Relaxed structures from a DFT study of these cases:
- bulk wurtzite Al0.67Sc0.33N; ordered alloy with zigzag chains of the rarer cation, stress-free
- bulk rock-salt TiC; stress-free
- a shorted capacitor of wurtzite Al0.67Sc0.33N (0001) between C-ended TiC(111) electrodes; 8 cation planes thick, ordered alloy with zigzag chains of the rarer cation, rock-salt TiC strained to fit the film, single domain

They can include metastable forms, forms that only their symmetry keeps from distorting, and reference structures, such as a clean host or a free molecule. Many lattices were held, and may come from another functional. Learned potentials proposed many of the starting structures, and made any amorphous part.

An electrode's bulk crystal (TiC), relaxed in r2SCAN+rVV10 with the lattice free:
{"group": "Fm-3m", "cell": {"a": 4.319}, "sites": [["C", "4b", 0, 0, 0.5], ["Ti", "4a", 0, 0, 0]]}

A periodic stack of film and electrode (16 Al, 12 C, 24 N, 8 Sc and 9 Ti atoms), relaxed in r2SCAN+rVV10 with its third lattice vector free:
69
Lattice="5.6364 0 0 -2.8182 4.9051 0 2.5845 1.2581 28.8608" pbc="T T T"
N 0.173 3.033 1.737
N 3 1.88 1.78
Sc -0.901 4.916 2.199
N 2.68 4.911 2.255
Al 1.904 3.241 2.439
Al 4.731 1.677 2.457
N 4.606 1.83 4.318
N 1.779 3.086 4.306
N -0.754 4.91 4.486
Sc 2.773 4.907 4.67
Al 2.84 1.679 4.894
Al 0.024 3.241 4.902
N 2.913 1.789 6.778
N 0.095 3.131 6.786
N 2.679 4.912 6.95
Sc -0.881 4.914 7.208
Al 4.694 1.677 7.331
Al 1.878 3.24 7.331
N 4.618 1.782 9.228
N 1.804 3.136 9.225
N -0.793 4.913 9.437
Sc 2.761 4.912 9.692
Al 2.838 1.688 9.787
Al 0.023 3.232 9.776
N 2.913 1.788 11.68
N 0.104 3.133 11.661
N 2.688 4.914 11.948
Sc -0.837 4.903 12.148
Al 4.688 1.718 12.251
Al 1.862 3.212 12.266
N 4.596 1.846 14.128
N 1.764 3.1 14.156
N -0.759 4.899 14.422
Sc 2.739 4.934 14.468
Al 2.847 1.698 14.731
Al 0.021 3.208 14.804
N 2.608 5.008 16.542
N 2.887 1.824 16.612
N 5.739 3.122 16.782
Sc 4.678 4.951 16.964
Al 1.95 3.346 17.081
Al 4.628 1.635 17.296
C 3.143 3.83 18.72
C 4.095 4.539 19.231
C 4.111 1.248 19.299
Ti 2.377 1.048 20.431
Ti 4.767 2.782 20.457
Ti 2.203 4.719 20.517
C 0.351 4.475 21.546
C 5.957 1.276 21.565
C 3.11 2.828 21.595
Ti 1.241 2.818 22.733
Ti 4.07 1.252 22.853
Ti 4.089 4.495 22.919
C 2.189 1.191 24.02
C 2.224 4.519 24.04
C 5.027 2.897 24.063
Ti 3.073 2.683 25.171
Ti 0.534 4.499 25.18
Ti 5.813 1.317 25.26
N 4.018 1.196 26.154
C 1.487 2.914 26.54
C 3.909 4.796 26.742
C 4.336 4.178 27.762
Sc 2.811 1.415 27.869
N 1.462 3.135 27.936
N 4.576 1.279 28.812
Al 5.456 2.857 28.85
Al 2.459 4.522 28.812
